Relaxed crystal structures

BaYCuO3 (P63/mmc), relaxed in r2SCAN:
{"group": "P6_3/mmc", "cell": {"a": 6.132, "c": 6.214}, "sites": [["Ba", "2c", "1/3", "2/3", 0.25], ["Y", "2a", 0, 0, 0], ["Cu", "2d", "1/3", "2/3", 0.75], ["O", "6h", 0.8459, 0.6918, 0.25]]}

BaYCuO3 (C2/m), relaxed in r2SCAN:
{"group": "C2/m", "cell": {"a": 13.116, "b": 3.69, "c": 8.425, "beta": 97.65}, "sites": [["Y", "2a", 0, 0, 0], ["Y", "2c", 0, 0, 0.5], ["Ba", "4i", 0.6966, 0, 0.2784], ["Cu", "4i", 0.6086, 0, 0.7755], ["O", "4i", 0.0623, 0, 0.2647], ["O", "4i", 0.6079, 0, 0.9879], ["O", "4i", 0.6159, 0, 0.5613]]}

BaYCuO3 (P21/m), relaxed in r2SCAN:
{"group": "P2_1/m", "cell": {"a": 6.935, "b": 3.619, "c": 8.756, "beta": 105.54}, "sites": [["Y", "2e", 0.9648, 0.25, 0.1643], ["Ba", "2e", 0.4622, 0.75, 0.205], ["Cu", "2e", 0.8123, 0.25, 0.4967], ["O", "2e", 0.1905, 0.25, 1.0047], ["O", "2e", 0.7234, 0.25, 0.2829], ["O", "2e", 0.8656, 0.25, 0.7096]]}

BaYCuO3 (Pnma), relaxed in r2SCAN:
{"group": "Pnma", "cell": {"a": 12.08, "b": 3.586, "c": 9.854}, "sites": [["Y", "4c", 0.1091, 0.25, 0.9224], ["Ba", "4c", 0.1151, 0.25, 0.2894], ["Cu", "4c", 0.3472, 0.25, 0.1035], ["O", "4c", 0.9189, 0.25, 0.9255], ["O", "4c", 0.2939, 0.25, 0.9342], ["O", "4c", 0.8953, 0.25, 0.2239]]}

BaYCuO3 (Pnma), relaxed in r2SCAN:
{"group": "Pnma", "cell": {"a": 9.261, "b": 3.676, "c": 11.769}, "sites": [["Y", "4c", 0.151, 0.25, 0.0407], ["Ba", "4c", 0.9865, 0.75, 0.3334], ["Cu", "4c", 0.2638, 0.25, 0.3344], ["O", "4c", -0.0222, 0.25, 0.9011], ["O", "4c", 0.3032, 0.25, 0.1868], ["O", "4c", 0.6938, 0.25, 1.0228]]}

BaYCuO3 (P21/c), relaxed in r2SCAN:
{"group": "P2_1/c", "cell": {"a": 8.715, "b": 7.817, "c": 6.504, "beta": 103.56}, "sites": [["Y", "4e", 0.1742, 0.6093, 1], ["Ba", "4e", 0.1955, 0.1171, 0.9957], ["Cu", "4e", 0.4789, 0.6331, 0.7787], ["O", "4e", -0.0098, 0.5943, 0.1981], ["O", "4e", 0.2673, 0.6669, 0.7126], ["O", "4e", 0.3128, 0.0957, 0.6634]]}

CaYCuO3 (P21/c), relaxed in r2SCAN:
{"group": "P2_1/c", "cell": {"a": 8.632, "b": 6.996, "c": 6.093, "beta": 104.01}, "sites": [["Y", "4e", 0.1693, 0.6229, 0.9717], ["Ca", "4e", 0.1802, 0.1266, 0.9727], ["Cu", "4e", 0.4967, 0.6242, 0.7564], ["O", "4e", 0.0028, 0.624, 0.2325], ["O", "4e", 0.2798, 0.6332, 0.6813], ["O", "4e", 0.2883, 0.1151, 0.6714]]}

BaYCuO3 (C2/c), relaxed in r2SCAN:
{"group": "C2/c", "cell": {"a": 17.501, "b": 8.029, "c": 6.244, "beta": 104.07}, "sites": [["Y", "8f", 0.0838, 0.8847, 0.9828], ["Ba", "8f", 0.1021, 0.3606, 1.0094], ["Cu", "8f", 0.2515, 0.8741, 0.7946], ["O", "4e", 0, 0.9077, 0.25], ["O", "4e", 0, 0.2913, 0.25], ["O", "8f", 0.147, 0.9148, 0.7166], ["O", "8f", 0.1438, 0.3394, 0.6417]]}

BaYCuO3 (P21/m), relaxed in r2SCAN:
{"group": "P2_1/m", "cell": {"a": 7.021, "b": 3.559, "c": 8.009, "beta": 96.82}, "sites": [["Y", "2e", 0.1227, 0.25, 0.8539], ["Ba", "2e", 0.2522, 0.75, 0.4732], ["Cu", "2e", 0.5766, 0.25, 0.8714], ["O", "2e", 0.8256, 0.25, 0.969], ["O", "2e", 0.375, 0.25, 0.705], ["O", "2e", 1.0023, 0.75, 0.6807]]}

CaYCuO3 (P21/m), relaxed in r2SCAN:
{"group": "P2_1/m", "cell": {"a": 6.209, "b": 3.425, "c": 8.093, "beta": 94.23}, "sites": [["Y", "2e", 0.1048, 0.25, 0.8315], ["Ca", "2e", 0.2544, 0.75, 0.4895], ["Cu", "2e", 0.587, 0.25, 0.8422], ["O", "2e", 0.813, 0.25, 0.9959], ["O", "2e", 0.393, 0.25, 0.6606], ["O", "2e", 0.9683, 0.75, 0.6629]]}

BaYCuO3 (Pnma), relaxed in r2SCAN:
{"group": "Pnma", "cell": {"a": 13.481, "b": 3.585, "c": 8.774}, "sites": [["Y", "4c", 0.9736, 0.25, 0.17], ["Ba", "4c", 0.2237, 0.75, 0.1217], ["Cu", "4c", 0.9131, 0.25, 0.5336], ["O", "4c", 0.0939, 0.25, 0.9739], ["O", "4c", 0.8564, 0.25, 0.3456], ["O", "4c", 0.9425, 0.25, 0.7335]]}

BaYCuO3 (C2/m), relaxed in r2SCAN:
{"group": "C2/m", "cell": {"a": 17.06, "b": 3.636, "c": 6.871, "beta": 99.17}, "sites": [["Y", "4i", 0.3351, 0, 0.1143], ["Ba", "4i", 0.8455, 0, 0.6287], ["Cu", "2a", 0, 0, 0], ["Cu", "2d", 0, 0.5, 0.5], ["O", "4i", 0.248, 0, 0.8091], ["O", "4i", 0.394, 0, 0.4238], ["O", "4i", 0.8948, 0, 0.0023]]}

BaYCuO3 (Pnma), relaxed in r2SCAN:
{"group": "Pnma", "cell": {"a": 16.82, "b": 3.635, "c": 6.885}, "sites": [["Y", "4c", 0.0852, 0.25, 0.919], ["Ba", "4c", 0.0952, 0.75, 0.4069], ["Cu", "4c", 0.2487, 0.25, 0.5933], ["O", "4c", -0.0018, 0.25, 0.1887], ["O", "4c", 0.1428, 0.25, 0.6319], ["O", "4c", 0.1457, 0.75, 0.0542]]}

BaYCuO3 (Pbcm), relaxed in r2SCAN:
{"group": "Pbcm", "cell": {"a": 8.028, "b": 6.191, "c": 17.163}, "sites": [["Y", "8e", 0.883, 0.9309, 0.0812], ["Ba", "8e", 0.3599, 0.9494, 0.1077], ["Cu", "4d", 0.931, 0.6271, 0.25], ["Cu", "4d", 0.3228, 0.5387, 0.25], ["O", "4c", 0.9069, 0.25, 0], ["O", "4c", 0.2943, 0.25, 0], ["O", "8e", 0.9202, 0.6217, 0.1449], ["O", "8e", 0.3369, 0.5451, 0.1452]]}

CaYCuO3 (P21/m), relaxed in r2SCAN:
{"group": "P2_1/m", "cell": {"a": 6.116, "b": 3.5, "c": 8.599, "beta": 103.81}, "sites": [["Y", "2e", 0.9746, 0.25, 0.1745], ["Ca", "2e", 0.4729, 0.75, 0.1737], ["Cu", "2e", 0.7595, 0.25, 0.4962], ["O", "2e", 0.2229, 0.25, 0.9962], ["O", "2e", 0.6839, 0.25, 0.2799], ["O", "2e", 0.8267, 0.25, 0.7133]]}

CaYCuO3 (Pbcm), relaxed in r2SCAN:
{"group": "Pbcm", "cell": {"a": 7.065, "b": 6.052, "c": 16.732}, "sites": [["Y", "8e", 0.871, 0.9172, 0.0864], ["Ca", "8e", 0.377, 0.9211, 0.0879], ["Cu", "4d", 0.8878, 0.5881, 0.25], ["Cu", "4d", 0.3636, 0.5811, 0.25], ["O", "4c", 0.8921, 0.25, 0], ["O", "4c", 0.3521, 0.25, 0], ["O", "8e", 0.8835, 0.5878, 0.1418], ["O", "8e", 0.3675, 0.5814, 0.1419]]}

BaYCuO3 (P2/c), relaxed in r2SCAN:
{"group": "P2/c", "cell": {"a": 8.814, "b": 8.019, "c": 6.214, "beta": 104.27}, "sites": [["Y", "4g", 0.1641, 0.8844, 0.9848], ["Ba", "4g", 0.2114, 0.3637, 0.0231], ["Cu", "2f", 0.5, 0.9293, 0.75], ["Cu", "2f", 0.5, 0.3209, 0.75], ["O", "2e", 0, 0.9085, 0.25], ["O", "2e", 0, 0.2956, 0.25], ["O", "4g", 0.2907, 0.9169, 0.7176], ["O", "4g", 0.2903, 0.3347, 0.6515]]}

BaYCuO3 (C2/c), relaxed in r2SCAN:
{"group": "C2/c", "cell": {"a": 11.663, "b": 16.222, "c": 6.191, "beta": 132.57}, "sites": [["Y", "8f", 0.1667, 0.9437, 0.1377], ["Ba", "8f", 0.1962, 0.1808, 0.191], ["Cu", "4e", 0, 0.4631, 0.25], ["Cu", "4e", 0, 0.6491, 0.25], ["O", "4e", 0, 0.9492, 0.25], ["O", "4e", 0, 0.1399, 0.25], ["O", "8f", 0.2899, 0.9567, -0.0187], ["O", "8f", 0.2966, 0.1624, 0.9262]]}

BaYCuO3 (Pbcm), relaxed in r2SCAN+rVV10:
{"group": "Pbcm", "cell": {"a": 7.979, "b": 6.171, "c": 17.116}, "sites": [["Y", "8e", 0.883, 0.9299, 0.0811], ["Ba", "8e", 0.3611, 0.9472, 0.1071], ["Cu", "4d", 0.9308, 0.6258, 0.25], ["Cu", "4d", 0.322, 0.5375, 0.25], ["O", "4c", 0.9063, 0.25, 0], ["O", "4c", 0.297, 0.25, 0], ["O", "8e", 0.9198, 0.6203, 0.1448], ["O", "8e", 0.3369, 0.5438, 0.1452]]}

BaYCuO3 (Pnma), relaxed in r2SCAN+rVV10:
{"group": "Pnma", "cell": {"a": 9.162, "b": 3.653, "c": 11.743}, "sites": [["Y", "4c", 0.1519, 0.25, 0.0419], ["Ba", "4c", 0.991, 0.75, 0.3343], ["Cu", "4c", 0.2687, 0.25, 0.3359], ["O", "4c", 0.9791, 0.25, 0.9], ["O", "4c", 0.3051, 0.25, 0.1875], ["O", "4c", 0.6928, 0.25, 0.0223]]}

BaYCuO3 (Cmce), relaxed in r2SCAN:
{"group": "Cmce", "cell": {"a": 10.847, "b": 6.417, "c": 11.489}, "sites": [["Ba", "8f", 0, 0.0225, 0.1699], ["Y", "8d", 0.3383, 0, 0], ["Cu", "8e", 0.25, 0.2938, 0.25], ["O", "8f", 0, 0.0934, 0.6127], ["O", "16g", 0.1907, 0.1957, 0.8968]]}

BaYCuO3 (Cmce), relaxed in r2SCAN+rVV10:
{"group": "Cmce", "cell": {"a": 10.805, "b": 6.395, "c": 11.434}, "sites": [["Ba", "8f", 0, 0.0238, 0.1693], ["Y", "8d", 0.3382, 0, 0], ["Cu", "8e", 0.25, 0.2942, 0.25], ["O", "8f", 0, 0.0918, 0.6135], ["O", "16g", 0.1901, 0.1951, 0.8971]]}
